Relaxed crystal structures

KPd2Se3 (R-3m), relaxed in r2SCAN+rVV10:
{"group": "R-3m", "cell": {"a": 7.286, "c": 19.276}, "sites": [["K", "6c", 0, 0, 0.2004], ["Pd", "3a", 0, 0, 0], ["Pd", "9e", 0.5, 0, 0], ["Se", "18h", 0.1629, 0.8371, 0.5991]]}

Pt2InSe3 (R-3m), relaxed in r2SCAN+rVV10:
{"group": "R-3m", "cell": {"a": 7.387, "c": 17.481}, "sites": [["In", "6c", 0, 0, 0.2251], ["Pt", "3a", 0, 0, 0], ["Pt", "9e", 0.5, 0, 0], ["Se", "18h", 0.1646, 0.8354, 0.5929]]}

TlNi2S3 (R-3m), relaxed in r2SCAN+rVV10:
{"group": "R-3m", "cell": {"a": 6.596, "c": 18.024}, "sites": [["Tl", "6c", 0, 0, 0.2068], ["Ni", "3a", 0, 0, 0], ["Ni", "9e", 0.5, 0, 0], ["S", "18h", 0.1628, 0.8372, 0.6039]]}

HgPd2Se3 (R-3m), relaxed in r2SCAN+rVV10:
{"group": "R-3m", "cell": {"a": 7.27, "c": 18.772}, "sites": [["Hg", "6c", 0, 0, 0.4298], ["Pd", "3a", 0, 0, 0], ["Pd", "9e", 0.5, 0, 0], ["Se", "18h", 0.1651, 0.8349, 0.7372]]}

TlNi2Se3 (R-3m), relaxed in r2SCAN+rVV10:
{"group": "R-3m", "cell": {"a": 6.949, "c": 17.965}, "sites": [["Tl", "6c", 0, 0, 0.2169], ["Ni", "3a", 0, 0, 0], ["Ni", "9e", 0.5, 0, 0], ["Se", "18h", 0.1631, 0.8369, 0.5994]]}

TlNi2S3 (P-3m1), relaxed in r2SCAN+rVV10:
{"group": "P-3m1", "cell": {"a": 6.645, "c": 5.81}, "sites": [["Tl", "2d", "1/3", "2/3", 0.376], ["Ni", "1a", 0, 0, 0], ["Ni", "3e", 0.5, 0, 0], ["S", "6i", 0.8297, 0.1703, 0.1931]]}

TlNi2S3 (Cmcm), relaxed in r2SCAN+rVV10:
{"group": "Cmcm", "cell": {"a": 7.748, "b": 11.281, "c": 5.258}, "sites": [["Tl", "4c", 0.5, 0.1831, 0.25], ["Ni", "8e", 0.3218, 0.5, 0], ["S", "4c", 0.5, 0.5944, 0.25], ["S", "8g", 0.229, 0.3619, 0.25]]}

TlFe2S3 (Cmcm), no spin, relaxed in r2SCAN+rVV10:
{"group": "Cmcm", "cell": {"a": 8.892, "b": 10.322, "c": 5.073}, "sites": [["Tl", "4c", 0.5, 0.1472, 0.25], ["Fe", "8e", 0.3597, 0.5, 0], ["S", "4c", 0.5, 0.6173, 0.25], ["S", "8g", 0.228, 0.3839, 0.25]]}
